Relaxed point defects in CaPdO3 (Pnma)

Each is one defect in a periodic cell, named by the atoms that it adds and removes. Nearby atoms may have rearranged, and its site needn't be the most stable one. Unless it was free, the lattice is the bulk crystal's, which may come from another functional.

Pd in place of one Ca atom (Ca15O48Pd17, charge +2), loosely relaxed in r2SCAN:
80
Lattice="0 0 10.6657 -5.606 -7.6466 5.3328 5.606 -7.6466 5.3328" pbc="T T T"
Ca -0.347 -1.968 2.763
O 1.097 -3.484 3.685
O -1.774 -3.504 4.395
O -0.161 -5.75 4.783
Pd 0.017 -7.657 5.349
Pd -5.533 -7.569 5.358
Ca -2.403 -5.784 5.405
Ca 3.191 -5.743 5.403
Pd -0.004 -3.831 5.36
O 0.201 -1.905 5.92
O -3.773 -7.421 6.236
O 1.77 -7.256 6.35
O 1.716 -4.235 6.368
O -1.112 -7.26 7.008
O -1.159 -4.334 6.967
O 4.753 -7.002 7.091
O -2.572 -9.566 7.421
O 3.06 -9.508 7.492
Ca 0.41 -5.772 7.869
Pd 2.798 -11.46 8
Pd -2.873 -7.675 8
Pd 2.891 -7.57 8.03
Pd -2.798 -3.844 7.973
Ca -0.379 -9.486 8.118
Pd 2.783 -3.826 8.055
Ca -0.39 -1.84 8.12
O -3.313 -5.799 8.546
O 2.58 -5.703 8.638
O 1.12 -10.995 9.035
O 1.151 -8.015 8.984
O 1.08 -3.374 9
O -4.425 -8.261 9.086
O -1.682 -11.073 9.634
O 3.958 -8.098 9.624
O -1.755 -3.434 9.63
O -1.733 -8.025 9.668
O -0.183 -13.361 10.039
O -0.226 -5.721 10.07
Ca 2.422 -9.481 10.515
Pd 0.005 -11.49 10.612
Ca -3.162 -9.6 10.588
Pd -5.59 -7.663 10.597
Pd -0.016 -3.805 10.637
Pd -0.001 -7.636 10.651
Ca 3.16 -5.757 10.821
Ca -2.432 -5.74 10.764
O 0.203 -9.57 11.211
O 0.144 -1.873 11.223
O 1.688 -7.254 11.684
O -3.935 -7.187 11.68
O 1.676 -4.222 11.67
O 1.482 -12.133 11.811
O -1.083 -7.257 12.315
O 4.489 -7.233 12.26
O -1.122 -4.219 12.299
O -1.118 -11.928 12.377
O 3.008 -9.597 12.729
O -2.619 -9.559 12.784
Ca 0.371 -5.707 13.219
Pd 0.36 -12.948 13.328
Pd 2.806 -7.663 13.338
Pd -2.802 -7.635 13.31
Ca -0.409 -9.471 13.41
O -3 -5.721 13.872
O 2.593 -5.75 13.868
O 0.984 -11.253 14.201
O -4.517 -8.011 14.323
O 1.17 -8.162 14.411
O -1.681 -10.952 14.962
O -1.683 -8.04 14.977
O 3.934 -8 15
O -0.265 -13.387 15.236
Ca -3.215 -9.53 15.882
Pd -0.042 -11.448 15.986
Ca 2.507 -9.493 15.99
O 0.252 -9.574 16.583
O 1.686 -11.865 16.986
O -1.114 -11.915 17.596
Ca 0.393 -13.413 18.511
Pd -2.795 -11.467 18.647

Pd in place of one Ca atom (Ca15O48Pd17, charge +1, atomic moments summing to 0.9 μB), loosely relaxed in r2SCAN:
80
Lattice="0 0 10.6657 -5.606 -7.6466 5.3328 5.606 -7.6466 5.3328" pbc="T T T"
Ca -0.352 -1.952 2.768
O 1.09 -3.477 3.674
O -1.768 -3.497 4.395
O -0.162 -5.747 4.774
Pd 0.017 -7.652 5.349
Pd -5.545 -7.579 5.356
Ca -2.395 -5.772 5.417
Ca 3.192 -5.747 5.407
Pd 0.001 -3.832 5.356
O 0.196 -1.907 5.92
O -3.78 -7.415 6.23
O 1.763 -7.253 6.347
O 1.719 -4.239 6.366
O -1.118 -7.247 7.002
O -1.141 -4.316 6.968
O 4.733 -7.038 7.081
O -2.573 -9.568 7.417
O 3.055 -9.518 7.479
Ca 0.41 -5.768 7.867
Pd 2.801 -11.462 8.003
Pd -2.874 -7.673 7.992
Pd 2.886 -7.583 8.019
Pd -2.797 -3.826 7.972
Ca -0.386 -9.49 8.116
Pd 2.79 -3.832 8.055
Ca -0.388 -1.85 8.115
O -3.316 -5.793 8.53
O 2.582 -5.712 8.633
O 1.123 -10.99 9.035
O 1.138 -8.023 8.999
O 1.084 -3.376 9.002
O -4.42 -8.255 9.092
O -1.69 -11.071 9.637
O 3.959 -8.098 9.622
O -1.749 -3.432 9.64
O -1.742 -8.019 9.672
O -0.188 -13.364 10.037
O -0.232 -5.722 10.066
Ca 2.42 -9.479 10.514
Pd 0.009 -11.489 10.613
Ca -3.172 -9.598 10.59
Pd -5.595 -7.655 10.605
Pd -0.013 -3.807 10.641
Pd -0.007 -7.638 10.653
Ca -2.441 -5.739 10.75
Ca 3.18 -5.753 10.816
O 0.199 -9.57 11.216
O 0.155 -1.88 11.228
O -3.93 -7.189 11.681
O 1.688 -7.247 11.679
O 1.687 -4.223 11.663
O 1.506 -12.101 11.796
O -1.083 -7.251 12.324
O 4.484 -7.224 12.264
O -1.124 -4.227 12.297
O -1.121 -11.949 12.37
O 3.011 -9.584 12.726
O -2.611 -9.563 12.782
Ca 0.373 -5.702 13.219
Pd 0.365 -12.964 13.3
Pd 2.803 -7.66 13.337
Pd -2.801 -7.637 13.313
Ca -0.404 -9.485 13.422
O -3.003 -5.723 13.883
O 2.588 -5.747 13.877
O 0.996 -11.24 14.225
O -4.517 -8.014 14.317
O 1.171 -8.164 14.412
O -1.679 -10.962 14.969
O -1.68 -8.047 14.976
O 3.925 -8.011 14.999
O -0.233 -13.386 15.25
Ca -3.211 -9.532 15.881
Pd -0.035 -11.447 15.995
Ca 2.486 -9.508 15.978
O 0.241 -9.563 16.588
O 1.689 -11.867 16.994
O -1.117 -11.916 17.618
Ca 0.395 -13.414 18.51
Pd -2.798 -11.468 18.651
